Relaxed point defects in YTaO4 (P2/c)

Each is one defect in a periodic cell, named by the atoms that it adds and removes. Nearby atoms may have rearranged, and its site needn't be the most stable one. Unless it was free, the lattice is the bulk crystal's, which may come from another functional.

Ca in place of one Y atom (CaO48Ta12Y11, charge +1), loosely relaxed in r2SCAN:
72
Lattice="5.7118 -5.4594 -5.2723 5.7118 5.4594 -5.2723 3.9223 0 10.5422" pbc="T T T"
Ta 8.446 1.681 -6.618
Y 11.084 -1.3 -6.493
O 9.676 0.431 -5.92
O 7.138 -2.971 -5.376
O 7.095 2.367 -5.333
O 9.502 -2.384 -5.187
O 12.075 -0.45 -4.674
O 6.944 -0.418 -4.742
Ta 8.122 -1.649 -3.956
Y 5.578 1.302 -3.955
Y 10.661 1.282 -3.973
Ca 5.713 -4.025 -3.915
Ta 8.141 3.806 -3.942
O 4.166 -0.371 -3.158
O 9.305 -0.415 -3.194
O 6.795 3.085 -2.679
O 9.166 -3.071 -2.575
O 4.055 -2.974 -2.556
O 6.847 -2.324 -2.617
O 9.174 2.394 -2.564
O 4.019 2.695 -2.596
O 6.639 -5.025 -2.06
O 11.734 0.448 -2.087
O 6.615 0.492 -2.105
Y 10.298 -1.306 -1.377
Ta 7.813 -3.804 -1.293
Y 5.265 -1.256 -1.317
Ta 2.736 1.734 -1.335
Ta 7.827 1.678 -1.309
O 3.936 0.519 -0.567
O 8.967 0.435 -0.518
O 13.949 0.249 -0.236
O 6.494 -3.089 0
O 6.49 2.417 -0.03
O 11.562 2.375 -0.033
O 3.757 -2.417 0.069
O 8.859 -2.408 0.078
O 8.853 3.078 0.073
O 1.291 -0.458 0.494
O 6.348 -0.472 0.548
O 11.292 -0.541 0.469
Ta 12.471 -1.795 1.16
O 13.725 -0.155 1.19
Ta 7.524 -1.683 1.334
Y 10.075 1.238 1.314
Y 4.964 1.286 1.331
Ta 7.55 3.787 1.378
O 8.712 -0.491 2.144
O 3.609 -0.439 2.122
O 8.687 4.991 2.274
O 11.226 -2.459 2.514
O 8.568 2.316 2.647
O 11.303 3.04 2.589
O 6.211 3.056 2.625
O 6.206 -2.407 2.665
O 8.538 -3.155 2.751
O 11.274 0.388 3.092
O 6.036 0.43 3.176
Ta 7.276 1.606 3.93
Ta 7.131 -3.756 3.968
Y 4.643 -1.259 3.984
Y 9.799 -1.289 3.971
Y 9.869 4.126 4.004
O 8.44 0.403 4.747
O 3.272 0.431 4.8
O 5.886 2.338 5.232
O 8.219 -2.392 5.29
O 8.241 2.981 5.27
O 5.728 -0.472 5.831
Ta 6.961 -1.656 6.611
Y 4.332 1.214 6.642
O 5.47 0.468 8.479

Ca in place of one Y atom (CaO48Ta12Y11, charge +3), loosely relaxed in r2SCAN:
72
Lattice="5.7118 -5.4594 -5.2723 5.7118 5.4594 -5.2723 3.9223 0 10.5422" pbc="T T T"
O 10.796 0.39 -7.451
Ta 8.287 1.888 -6.721
O 9.944 0.51 -6.241
O 7.123 -2.936 -5.428
O 6.983 2.452 -5.391
O 9.478 -2.472 -5.151
O 7.012 -0.385 -4.802
O 12.01 -0.563 -4.661
Ca 5.602 -3.949 -4.128
Ta 8.109 -1.661 -3.974
Y 5.585 1.269 -3.967
Y 10.74 1.308 -3.934
Ta 8.092 3.778 -3.947
O 9.331 -0.403 -3.302
O 4.133 -0.31 -3.188
O 6.82 -2.435 -2.678
O 6.773 2.997 -2.691
O 3.979 -2.873 -2.633
O 9.158 2.366 -2.593
O 3.952 2.645 -2.592
O 9.212 -2.989 -2.545
O 6.661 0.398 -2.145
O 11.72 0.464 -2.108
O 6.547 -5.147 -1.892
Y 10.387 -1.245 -1.437
Ta 7.896 -3.628 -1.253
Y 5.235 -1.251 -1.349
Ta 7.874 1.588 -1.335
Ta 2.68 1.656 -1.343
Y 5.374 3.827 -1.127
O 3.88 0.456 -0.556
O 9.045 0.378 -0.547
O 14.027 0.428 -0.431
O 6.465 -3.043 -0.048
O 3.682 -2.503 0.038
O 8.837 -2.4 0.018
O 6.525 2.27 -0.014
O 11.604 2.39 -0.013
O 8.854 3.009 0.035
O 6.309 -0.463 0.513
O 11.514 -0.482 0.51
O 1.215 -0.435 0.589
Ta 12.379 -1.956 1.154
Ta 7.474 -1.658 1.343
Y 4.943 1.216 1.346
Y 10.083 1.257 1.274
Ta 7.549 3.719 1.353
O 3.538 -0.455 2.128
O 8.724 -0.477 2.09
O 8.675 4.957 2.175
O 11.137 -2.546 2.482
O 6.135 -2.39 2.58
O 8.57 2.3 2.646
O 6.22 3.013 2.635
O 11.239 3.083 2.585
O 8.484 -3.116 2.654
O 11.339 0.409 3.093
O 6.062 0.381 3.154
Y 9.794 -1.26 3.922
Ta 7.262 1.588 3.9
Ta 7.208 -3.807 3.983
Y 4.638 -1.319 3.957
Y 9.723 4.239 4.049
O 3.156 0.415 4.711
O 8.462 0.437 4.729
O 8.222 -2.278 5.229
O 5.811 2.297 5.21
O 8.196 3.023 5.321
O 5.666 -0.448 5.798
Ta 6.944 -1.6 6.542
Y 4.246 1.157 6.635
O 5.412 0.417 8.475

Ca in place of one Y atom (CaO48Ta12Y11, charge +2, atomic moments summing to 0.9 μB), loosely relaxed in r2SCAN:
72
Lattice="5.7118 -5.4594 -5.2723 5.7118 5.4594 -5.2723 3.9223 0 10.5422" pbc="T T T"
O 11.316 0.295 -7.688
Ta 8.409 1.686 -6.626
O 9.606 0.397 -5.897
O 7.119 -2.918 -5.459
O 7.056 2.378 -5.337
O 9.461 -2.482 -5.125
O 12.019 -0.5 -4.671
O 6.908 -0.435 -4.748
Ca 5.558 -3.906 -4.222
Ta 8.097 -1.643 -3.968
Y 10.65 1.293 -4
Ta 8.078 3.764 -3.955
Y 5.577 1.27 -3.944
O 4.132 -0.389 -3.185
O 9.271 -0.401 -3.213
O 6.849 -2.491 -2.682
O 6.733 3.007 -2.683
O 3.985 -3.017 -2.637
O 9.126 2.378 -2.599
O 3.939 2.662 -2.591
O 9.265 -2.972 -2.537
O 6.636 0.401 -2.117
O 11.684 0.49 -2.141
O 6.854 -5.305 -1.913
Y 5.221 -1.286 -1.362
Y 10.385 -1.188 -1.418
Ta 7.826 1.625 -1.327
Ta 2.676 1.666 -1.346
Ta 7.983 -3.592 -1.245
Y 5.273 3.958 -1.102
O 3.895 0.478 -0.584
O 9.019 0.43 -0.527
O 14.018 0.419 -0.508
O 6.488 -3.07 -0.079
O 3.717 -2.411 0.028
O 8.859 -2.362 0.026
O 6.489 2.322 -0.008
O 11.567 2.387 -0.035
O 8.83 3.053 0.027
O 6.292 -0.469 0.5
O 11.524 -0.453 0.51
O 1.221 -0.444 0.555
Ta 12.385 -1.93 1.158
Ta 7.454 -1.655 1.338
Y 4.935 1.218 1.322
Y 10.087 1.281 1.309
Ta 7.531 3.751 1.344
O 3.542 -0.452 2.112
O 8.674 -0.456 2.095
O 8.693 4.958 2.162
O 11.126 -2.533 2.471
O 8.474 -3.107 2.631
O 6.125 -2.368 2.573
O 8.56 2.329 2.648
O 11.251 3.053 2.589
O 6.224 3.058 2.651
O 6.048 0.414 3.148
O 11.251 0.383 3.083
Y 4.633 -1.306 3.948
Y 9.764 -1.245 3.915
Ta 7.252 1.612 3.896
Ta 7.186 -3.799 3.955
Y 9.776 4.18 4.017
O 3.246 0.458 4.733
O 8.446 0.465 4.73
O 8.172 -2.287 5.206
O 5.823 2.326 5.219
O 8.213 3.043 5.333
O 5.684 -0.446 5.793
Ta 6.885 -1.656 6.575
Y 4.268 1.162 6.65
O 5.424 0.415 8.467

Ca in place of one Y atom (CaO96Ta24Y23, charge -1), relaxed in r2SCAN:
144
Lattice="-6.3083 0 10.5438 -4.5188 10.9189 -5.2707 -4.5188 -10.9189 -5.2707" pbc="T T T"
O -7.962 -2.389 -7.949
O -7.913 3.123 -7.882
O -8.074 0.423 -7.351
Ta -6.925 -3.788 -6.587
Y -9.483 -1.258 -6.596
Ta -6.934 1.662 -6.591
O -5.734 -4.988 -5.793
O -10.863 0.467 -5.778
O -5.723 0.464 -5.783
O -5.748 5.913 -5.792
O -5.942 -7.797 -5.292
O -8.258 -3.071 -5.304
O -8.257 2.378 -5.287
O -5.896 -2.374 -5.229
O -5.888 3.083 -5.221
O -5.893 8.529 -5.224
O -8.422 -0.454 -4.731
O -8.41 5.004 -4.747
Ca -4.668 -9.651 -3.952
Ta -7.219 -7.128 -3.953
Y -9.782 -4.182 -3.953
Y -4.668 -4.173 -3.951
Y -4.668 1.285 -3.951
Y -4.668 6.731 -3.951
Ta -7.23 -1.659 -3.948
Y -9.789 1.284 -3.945
Ta -7.226 3.793 -3.949
O -6.043 -5.893 -3.166
O -11.16 -0.454 -3.151
O -6.05 -0.446 -3.151
O -6.041 5.004 -3.15
O -6.092 10.454 -3.107
O -8.561 -2.382 -2.666
O -3.44 -2.374 -2.674
O -8.56 3.078 -2.663
O -3.449 3.084 -2.681
O -6.211 -8.476 -2.575
O -11.306 -3.074 -2.596
O -6.194 -3.067 -2.594
O -11.31 2.398 -2.591
O -6.195 2.386 -2.591
O -6.194 7.827 -2.598
O -8.711 -4.999 -2.11
O -3.603 -4.988 -2.109
O -8.712 0.458 -2.108
O -3.614 0.464 -2.119
O -8.708 5.912 -2.111
O -3.589 5.913 -2.111
Ta -7.518 -9.239 -1.323
Y -4.97 -6.738 -1.327
Ta -7.524 -3.789 -1.314
Ta -2.411 -3.788 -1.315
Y -10.087 -1.272 -1.313
Y -4.964 -1.267 -1.318
Ta -12.646 1.68 -1.306
Ta -7.525 1.668 -1.312
Ta -2.402 1.662 -1.311
Y -10.085 4.182 -1.311
Y -4.959 4.18 -1.312
Ta -7.523 7.124 -1.315
O -1.264 0.421 -0.552
O -11.455 -5.006 -0.519
O -6.344 -5.001 -0.517
O -11.449 0.464 -0.522
O -6.348 0.454 -0.513
O -6.341 5.912 -0.515
O -8.854 -8.521 -0.038
O -8.857 -3.073 -0.031
O -3.75 -3.078 -0.044
O -11.602 -2.391 0.037
O -6.491 -2.382 0.041
O -8.852 2.388 -0.031
O -3.754 2.373 -0.026
O -6.492 3.08 0.038
O -8.857 7.845 -0.034
O -6.491 8.535 0.038
O -6.487 -7.839 0.051
O -11.578 3.074 0.053
O -9.005 -5.906 0.52
O -14.072 -0.465 0.478
O -9.004 -0.454 0.521
O -3.911 -0.462 0.527
O -9.004 5.01 0.523
O -3.898 5.008 0.53
Ta -7.823 -7.118 1.321
Y -10.384 -4.182 1.323
Y -5.26 -4.183 1.319
Ta -12.937 -1.659 1.316
Ta -7.822 -1.664 1.321
Ta -2.708 -1.66 1.325
Y -10.383 1.28 1.318
Y -5.261 1.281 1.322
Ta -12.945 3.792 1.323
Ta -7.823 3.796 1.321
Y -10.382 6.737 1.323
Ta -7.822 9.253 1.321
O -11.753 -5.914 2.117
O -6.64 -5.906 2.121
O -11.734 -0.461 2.114
O -6.641 -0.453 2.12
O -11.747 5.01 2.111
O -6.641 5.01 2.118
O -9.158 -7.839 2.59
O -9.153 -2.382 2.601
O -4.043 -2.391 2.605
O -9.153 3.079 2.602
O -4.066 3.076 2.59
O -9.153 8.535 2.603
O -11.895 -3.078 2.685
O -6.788 -3.073 2.673
O -11.889 2.374 2.669
O -6.792 2.388 2.671
O -9.302 -10.452 3.15
O -9.3 -5.002 3.158
O -9.297 0.454 3.154
O -4.195 0.464 3.163
O -9.304 5.911 3.156
Y -10.675 -6.738 3.968
Ta -8.12 -3.789 3.955
Y -10.68 -1.267 3.959
Y -5.558 -1.272 3.954
Ta -8.12 1.668 3.953
Y -10.687 4.179 3.951
Y -5.561 4.183 3.952
Ta -8.122 7.124 3.956
Y -10.681 9.66 3.966
O -6.933 0.459 4.748
O -6.933 -4.998 4.751
O -9.434 -8.474 5.215
O -9.45 -3.067 5.235
O -9.45 2.385 5.232
O -9.451 7.827 5.239
O -7.083 -2.383 5.308
O -7.085 3.078 5.304
O -9.601 -5.892 5.806
O -4.486 -0.455 5.792
O -9.594 -0.446 5.792
O -9.604 5.003 5.791
Ta -8.414 -1.659 6.589
Y -5.856 1.284 6.587
Ta -8.419 3.793 6.59
O -7.223 -0.453 7.372
O -7.387 -3.07 7.945
O -7.388 2.378 7.928

W in place of one Ta atom (O48Ta11WY12, charge -1, atomic moments summing to 1.9 μB), loosely relaxed in r2SCAN:
72
Lattice="5.7118 -5.4594 -5.2723 5.7118 5.4594 -5.2723 3.9223 0 10.5422" pbc="T T T"
O 9.909 -0.46 -8.443
Y 10.965 -1.291 -6.591
Ta 8.411 1.66 -6.584
O 9.62 0.453 -5.824
O 7.061 -3.073 -5.349
O 7.076 2.421 -5.325
O 9.476 -2.429 -5.242
O 12.058 -0.462 -4.757
O 6.912 -0.392 -4.755
W 8.12 -1.697 -3.954
Y 5.589 1.246 -3.966
Ta 8.12 3.796 -3.954
Y 5.589 -4.164 -3.942
Y 10.651 1.246 -3.943
O 4.183 -0.462 -3.152
O 9.329 -0.392 -3.154
O 6.764 -2.431 -2.668
O 6.791 3.061 -2.68
O 4.024 -3.082 -2.599
O 9.18 -3.071 -2.559
O 4.044 2.38 -2.609
O 9.165 2.421 -2.583
O 6.645 -5.028 -2.107
O 6.619 0.453 -2.085
O 11.766 0.456 -2.111
Y 10.339 -1.269 -1.364
Ta 7.817 -3.785 -1.318
Y 5.276 -1.292 -1.318
Ta 2.712 1.674 -1.319
Ta 7.829 1.659 -1.325
O 3.882 0.432 -0.529
O 9.001 0.456 -0.505
O 14.133 0.464 -0.519
O 6.486 -3.08 -0.028
O 3.737 -2.398 0.044
O 8.851 -2.38 0.045
O 6.505 2.376 -0.036
O 11.605 2.375 -0.028
O 8.862 3.076 0.033
O 6.332 -0.46 0.534
O 11.45 -0.462 0.506
O 1.225 -0.445 0.531
Ta 7.524 -1.665 1.332
Ta 12.638 -1.665 1.303
Y 4.938 1.296 1.306
Y 10.081 1.27 1.317
Ta 7.528 3.79 1.315
O 8.714 -0.461 2.127
O 3.593 -0.445 2.105
O 8.714 5 2.112
O 6.197 -2.373 2.621
O 11.312 -2.381 2.588
O 6.199 3.083 2.598
O 11.301 3.074 2.6
O 8.553 -3.09 2.665
O 8.559 2.377 2.662
O 11.16 0.456 3.139
O 6.029 0.464 3.152
Y 4.664 -1.267 3.949
Ta 7.22 1.669 3.947
Ta 7.231 -3.79 3.958
Y 9.825 -1.268 3.997
Y 9.788 4.192 3.956
O 8.396 0.456 4.744
O 3.3 0.456 4.752
O 5.898 2.368 5.241
O 8.252 -2.375 5.307
O 8.253 3.088 5.284
O 5.737 -0.46 5.794
Ta 6.923 -1.67 6.591
Y 4.369 1.281 6.589
O 5.438 0.456 8.426

W in place of one Ta atom (O48Ta11WY12, charge -3), loosely relaxed in r2SCAN:
72
Lattice="5.7118 -5.4594 -5.2723 5.7118 5.4594 -5.2723 3.9223 0 10.5422" pbc="T T T"
O 9.874 -0.42 -8.459
Y 10.985 -1.291 -6.663
Ta 8.395 1.67 -6.608
O 9.62 0.456 -5.887
O 6.61 -3.114 -5.45
O 7.08 2.388 -5.314
O 9.842 -2.345 -5.15
O 6.943 -0.484 -4.761
O 12.098 -0.485 -4.776
W 8.104 -1.93 -4.236
Y 10.605 1.147 -3.971
Ta 8.144 3.776 -3.956
Y 5.582 -4.177 -3.887
Y 5.555 1.263 -3.942
O 9.31 -0.527 -3.26
O 4.216 -0.465 -3.191
O 6.796 -2.483 -2.701
O 6.811 3.035 -2.685
O 9.195 -3.098 -2.579
O 4.012 -3.046 -2.613
O 9.174 2.379 -2.612
O 4.034 2.467 -2.586
O 6.682 -5.06 -2.096
O 6.605 0.455 -2.095
O 11.713 0.463 -2.123
Y 10.293 -1.288 -1.441
Ta 7.833 -3.776 -1.324
Y 5.262 -1.264 -1.333
Ta 7.84 1.635 -1.337
Ta 2.682 1.894 -1.036
O 3.885 0.44 -0.514
O 9.011 0.435 -0.531
O 14.07 0.481 -0.507
O 6.473 -3.11 -0.027
O 3.739 -2.411 0.028
O 8.831 -2.358 0.008
O 6.603 2.302 0.013
O 11.549 2.351 -0.01
O 8.891 3.087 0.001
O 6.325 -0.488 0.519
O 11.419 -0.499 0.503
O 1.218 -0.467 0.582
Ta 7.506 -1.699 1.32
Ta 12.634 -1.69 1.313
Y 10.075 1.232 1.307
Y 4.912 1.278 1.273
Ta 7.553 3.772 1.306
O 3.596 -0.476 2.129
O 8.693 -0.486 2.104
O 8.734 4.985 2.113
O 8.498 -3.13 2.626
O 6.172 -2.355 2.633
O 11.278 -2.37 2.586
O 8.567 2.346 2.627
O 6.24 3.116 2.631
O 11.279 3.061 2.601
O 11.149 0.456 3.137
O 6.042 0.475 3.158
Ta 7.23 1.685 3.941
Ta 7.185 -3.784 3.957
Y 4.666 -1.251 3.959
Y 9.814 -1.284 3.991
Y 9.839 4.284 3.954
O 8.419 0.489 4.747
O 3.326 0.484 4.765
O 8.098 -2.28 5.215
O 5.921 2.341 5.265
O 8.27 3.107 5.279
O 5.72 -0.447 5.794
Ta 6.898 -1.643 6.596
Y 4.441 1.278 6.694
O 5.445 0.487 8.501

W in place of one Ta atom (O48Ta11WY12, charge -2, atomic moments summing to 2.7 μB), relaxed in r2SCAN:
72
Lattice="5.7118 -5.4594 -5.2723 5.7118 5.4594 -5.2723 3.9223 0 10.5422" pbc="T T T"
O 9.915 -0.453 -8.454
Y 10.966 -1.286 -6.592
Ta 8.408 1.659 -6.583
O 9.631 0.451 -5.833
O 7.055 -3.069 -5.344
O 9.475 -2.422 -5.251
O 7.066 2.432 -5.324
O 6.911 -0.384 -4.761
O 12.048 -0.455 -4.746
W 8.12 -1.694 -3.954
Y 5.592 1.248 -3.961
Ta 8.12 3.798 -3.954
Y 5.588 -4.161 -3.936
Y 10.648 1.248 -3.948
O 4.193 -0.455 -3.163
O 9.33 -0.384 -3.148
O 6.764 -2.424 -2.659
O 6.792 3.069 -2.682
O 4.026 -3.075 -2.598
O 9.186 -3.068 -2.564
O 4.046 2.386 -2.614
O 9.174 2.432 -2.586
O 6.634 -5.029 -2.099
O 6.608 0.451 -2.076
O 11.768 0.453 -2.112
Y 10.338 -1.27 -1.363
Ta 7.816 -3.783 -1.319
Y 5.276 -1.285 -1.317
Ta 2.713 1.676 -1.318
Ta 7.833 1.659 -1.326
O 3.893 0.431 -0.536
O 9.014 0.445 -0.513
O 14.133 0.462 -0.518
O 6.482 -3.074 -0.022
O 3.736 -2.39 0.045
O 8.853 -2.384 0.045
O 6.503 2.383 -0.038
O 11.606 2.365 -0.025
O 8.864 3.071 0.034
O 6.327 -0.453 0.544
O 11.443 -0.465 0.511
O 1.227 -0.436 0.532
Ta 7.523 -1.668 1.332
Ta 12.64 -1.668 1.303
Y 4.939 1.299 1.3
Y 10.081 1.26 1.317
Ta 7.527 3.788 1.314
O 8.72 -0.465 2.123
O 3.59 -0.436 2.104
O 8.723 4.997 2.107
O 6.197 -2.373 2.63
O 11.31 -2.385 2.588
O 6.195 3.08 2.603
O 11.298 3.069 2.599
O 8.552 -3.101 2.662
O 8.557 2.366 2.659
O 11.149 0.445 3.147
O 6.029 0.462 3.152
Ta 7.219 1.667 3.947
Ta 7.231 -3.792 3.959
Y 4.66 -1.268 3.951
Y 9.827 -1.27 3.997
Y 9.792 4.191 3.954
O 3.309 0.448 4.743
O 8.394 0.453 4.745
O 5.9 2.357 5.246
O 8.255 -2.378 5.303
O 8.254 3.088 5.276
O 5.728 -0.462 5.798
Ta 6.924 -1.671 6.592
Y 4.369 1.269 6.589
O 5.43 0.447 8.435

W in place of one Ta atom (O96Ta23WY24, charge +1), relaxed in r2SCAN:
144
Lattice="-6.3083 0 10.5438 -4.5188 10.9189 -5.2707 -4.5188 -10.9189 -5.2707" pbc="T T T"
O -7.933 3.121 -7.981
O -7.957 -2.381 -7.939
O -8.117 0.479 -7.396
Ta -6.922 -3.794 -6.584
Y -9.486 -1.272 -6.588
Ta -6.921 1.655 -6.582
O -5.715 -4.998 -5.784
O -10.857 0.463 -5.788
O -5.743 0.455 -5.794
O -5.74 5.907 -5.821
O -8.255 -3.068 -5.306
O -8.259 2.398 -5.332
O -5.877 -7.843 -5.231
O -5.891 -2.382 -5.224
O -5.889 3.074 -5.249
O -5.897 8.529 -5.237
O -8.404 -0.437 -4.758
O -8.406 5.016 -4.755
Y -4.692 -9.659 -3.964
Ta -7.218 -7.117 -3.953
Y -9.783 -4.179 -3.952
Ta -7.232 -1.655 -3.952
Y -9.783 1.288 -3.952
Ta -7.222 3.801 -3.964
Y -4.668 6.74 -3.956
Y -4.689 -4.144 -3.93
Y -4.667 1.277 -3.948
O -6.029 -5.901 -3.162
O -6.044 -0.445 -3.158
O -6.038 5.01 -3.167
O -6.044 10.47 -3.156
O -11.163 -0.437 -3.145
O -8.56 -2.379 -2.671
O -3.443 -2.375 -2.666
O -8.558 3.086 -2.685
O -3.44 3.072 -2.673
O -6.176 -8.519 -2.589
O -11.312 -3.068 -2.597
O -6.193 -3.063 -2.593
O -11.308 2.398 -2.571
O -6.195 2.393 -2.604
O -6.19 7.849 -2.6
O -8.707 -5.002 -2.112
O -3.597 -4.995 -2.126
O -8.709 0.462 -2.115
O -3.592 0.458 -2.116
O -8.705 5.918 -2.114
O -3.582 5.915 -2.116
Ta -7.52 -9.243 -1.313
Y -4.981 -6.711 -1.309
Ta -7.531 -3.787 -1.313
Ta -2.416 -3.786 -1.318
Y -10.081 -1.272 -1.315
Y -4.972 -1.265 -1.314
Ta -12.646 1.654 -1.322
Ta -7.528 1.676 -1.32
Ta -2.411 1.669 -1.317
Y -10.067 4.207 -1.324
Y -4.966 4.19 -1.319
Ta -7.517 7.132 -1.32
O -11.465 -5.004 -0.517
O -6.342 -5.001 -0.52
O -11.45 0.48 -0.508
O -6.344 0.467 -0.52
O -1.226 0.452 -0.525
O -6.34 5.917 -0.521
O -8.853 -8.526 -0.029
O -8.858 -3.07 -0.032
O -3.745 -3.066 -0.036
O -11.609 -2.381 0.035
O -6.493 -2.379 0.041
O -8.872 2.4 -0.044
O -3.732 2.395 -0.034
O -6.5 3.085 0.038
O -8.855 7.856 -0.04
O -6.488 8.54 0.038
O -6.49 -7.833 0.052
O -11.633 3.122 0.078
O -9.01 -5.909 0.534
O -14.121 -0.451 0.519
O -9.004 -0.449 0.523
O -3.89 -0.443 0.521
O -9.019 5.017 0.529
O -3.881 5.012 0.52
Ta -7.826 -7.118 1.331
Y -10.38 -4.179 1.324
Y -5.265 -4.172 1.319
Ta -12.937 -1.662 1.32
Ta -7.817 -1.661 1.323
Ta -2.712 -1.661 1.315
Y -10.355 1.26 1.331
Y -5.265 1.286 1.319
W -12.937 3.757 1.32
Ta -7.83 3.802 1.32
Y -10.359 6.775 1.298
Ta -7.816 9.264 1.319
O -11.754 -5.913 2.12
O -6.642 -5.902 2.122
O -11.753 -0.451 2.121
O -6.639 -0.443 2.118
O -11.825 4.948 2.083
O -6.649 5.013 2.118
O -9.159 -7.846 2.616
O -9.151 -2.389 2.605
O -4.036 -2.38 2.598
O -11.936 2.382 2.63
O -9.171 3.076 2.599
O -4.029 3.085 2.6
O -9.157 8.537 2.591
O -11.903 -3.073 2.677
O -6.784 -3.066 2.674
O -6.797 2.395 2.672
O -9.306 -10.464 3.161
O -9.308 -5.012 3.189
O -9.304 0.452 3.163
O -4.185 0.466 3.158
O -9.333 5.921 3.152
Y -10.698 -6.74 3.929
Ta -8.114 -3.786 3.957
Y -10.676 -1.287 3.955
Y -5.557 -1.265 3.951
Ta -8.118 1.669 3.955
Y -10.659 4.179 3.982
Y -5.563 4.191 3.956
Ta -8.127 7.124 3.952
Y -10.681 9.632 3.956
O -6.932 -4.995 4.764
O -6.937 0.458 4.753
O -9.458 2.397 5.231
O -9.453 7.846 5.235
O -9.419 -8.539 5.282
O -9.449 -3.095 5.251
O -7.086 -2.375 5.304
O -7.089 3.073 5.311
O -9.532 -5.973 5.828
O -9.603 -0.456 5.79
O -4.485 -0.445 5.796
O -9.602 5.005 5.79
Ta -8.418 -1.663 6.591
Y -5.863 1.277 6.586
Ta -8.418 3.791 6.591
O -7.234 -0.456 7.391
O -7.389 -3.095 7.932
O -7.379 2.397 7.951

W in place of one Ta atom (O96Ta23WY24, atomic moments summing to 1 μB), loosely relaxed in r2SCAN:
144
Lattice="-6.3083 0 10.5438 -4.5188 10.9189 -5.2707 -4.5188 -10.9189 -5.2707" pbc="T T T"
O -7.97 3.082 -7.974
O -7.961 -2.386 -7.943
O -8.113 0.457 -7.388
Ta -6.927 -3.794 -6.586
Y -9.484 -1.274 -6.589
Ta -6.922 1.665 -6.593
O -5.742 -5.004 -5.788
O -10.859 0.456 -5.789
O -5.742 0.456 -5.791
O -5.742 5.912 -5.805
O -8.259 -3.073 -5.307
O -8.263 2.393 -5.32
O -5.893 -7.844 -5.233
O -5.894 -2.383 -5.231
O -5.892 3.076 -5.237
O -5.893 8.533 -5.234
O -8.41 5.008 -4.751
O -8.41 -0.45 -4.749
Y -4.663 -9.64 -3.955
Ta -7.224 -7.124 -3.953
Y -9.783 -4.181 -3.952
Ta -7.228 -1.662 -3.952
Y -9.783 1.283 -3.952
Y -4.668 1.278 -3.952
Ta -7.227 3.793 -3.957
Y -4.666 6.736 -3.955
Y -4.675 -4.176 -3.944
O -6.046 -5.907 -3.153
O -6.042 -0.451 -3.156
O -11.157 -0.449 -3.154
O -6.042 5.007 -3.162
O -6.042 10.467 -3.155
O -8.559 -2.383 -2.671
O -3.442 -2.382 -2.671
O -8.558 3.076 -2.675
O -3.442 3.075 -2.674
O -6.192 -8.531 -2.597
O -11.307 -3.073 -2.597
O -6.193 -3.069 -2.594
O -11.304 2.393 -2.584
O -6.193 2.388 -2.6
O -6.191 7.846 -2.6
O -8.708 -5.004 -2.112
O -3.595 -4.999 -2.107
O -8.707 0.456 -2.115
O -3.592 0.454 -2.115
O -8.707 5.915 -2.114
O -3.592 5.912 -2.115
Ta -7.523 -9.25 -1.316
Y -4.967 -6.734 -1.32
Ta -7.526 -3.791 -1.314
Ta -2.413 -3.786 -1.313
Y -10.083 -1.274 -1.315
Y -4.968 -1.273 -1.315
Ta -12.645 1.665 -1.31
Ta -7.525 1.669 -1.317
Ta -2.409 1.667 -1.316
Y -10.081 4.185 -1.313
Y -4.967 4.184 -1.319
Ta -7.522 7.128 -1.319
O -11.456 -5.006 -0.518
O -6.34 -5.003 -0.519
O -11.454 0.458 -0.516
O -6.341 0.458 -0.52
O -1.225 0.453 -0.522
O -6.339 5.915 -0.522
O -8.855 -8.531 -0.034
O -6.49 -7.842 0.042
O -8.857 -3.073 -0.033
O -3.743 -3.069 -0.033
O -11.605 -2.386 0.039
O -6.491 -2.382 0.039
O -8.856 2.388 -0.036
O -3.741 2.388 -0.037
O -6.491 3.077 0.038
O -8.855 7.849 -0.039
O -6.489 8.536 0.038
O -11.596 3.082 0.071
O -9.006 -5.912 0.528
O -14.122 -0.458 0.522
O -9.005 -0.453 0.522
O -3.89 -0.45 0.522
O -9.002 5.011 0.52
O -3.89 5.007 0.521
Ta -7.821 -7.126 1.323
Y -10.381 -4.183 1.322
Y -5.264 -4.179 1.319
Ta -12.937 -1.666 1.32
Ta -7.822 -1.663 1.319
Ta -2.707 -1.662 1.318
Y -10.384 1.279 1.321
Y -5.264 1.281 1.319
W -12.937 3.79 1.32
Ta -7.823 3.795 1.319
Y -10.372 6.743 1.311
Ta -7.819 9.257 1.319
O -11.753 -5.914 2.12
O -6.638 -5.91 2.118
O -11.752 -0.458 2.118
O -6.638 -0.449 2.116
O -11.721 4.984 2.073
O -6.639 5.007 2.116
O -9.156 -7.843 2.604
O -9.155 -2.386 2.601
O -4.038 -2.382 2.599
O -9.155 3.075 2.6
O -4.038 3.077 2.599
O -9.153 8.536 2.598
O -11.903 -3.076 2.677
O -6.785 -3.068 2.672
O -11.912 2.374 2.667
O -6.788 2.388 2.675
O -9.306 -10.463 3.158
O -9.306 -5.007 3.173
O -9.304 0.453 3.16
O -4.188 0.457 3.157
O -9.306 5.915 3.156
Y -10.681 4.178 3.95
Y -10.676 -6.741 3.961
Ta -8.116 -3.786 3.951
Y -10.68 -1.277 3.954
Y -5.561 -1.272 3.953
Ta -8.12 1.667 3.954
Y -5.562 4.184 3.956
Ta -8.121 7.124 3.954
Y -10.676 9.642 3.956
O -6.934 -4.999 4.744
O -6.937 0.455 4.752
O -9.444 -8.545 5.244
O -9.45 -3.082 5.24
O -9.452 2.385 5.235
O -9.452 7.842 5.234
O -7.086 -2.381 5.309
O -7.087 3.075 5.311
O -9.635 -5.936 5.838
O -9.602 -0.456 5.793
O -4.486 -0.451 5.793
O -9.603 5.005 5.79
Ta -8.418 -1.665 6.591
Y -5.861 1.279 6.589
Ta -8.418 3.795 6.59
O -7.234 -0.455 7.388
O -7.387 -3.082 7.942
O -7.385 2.385 7.946
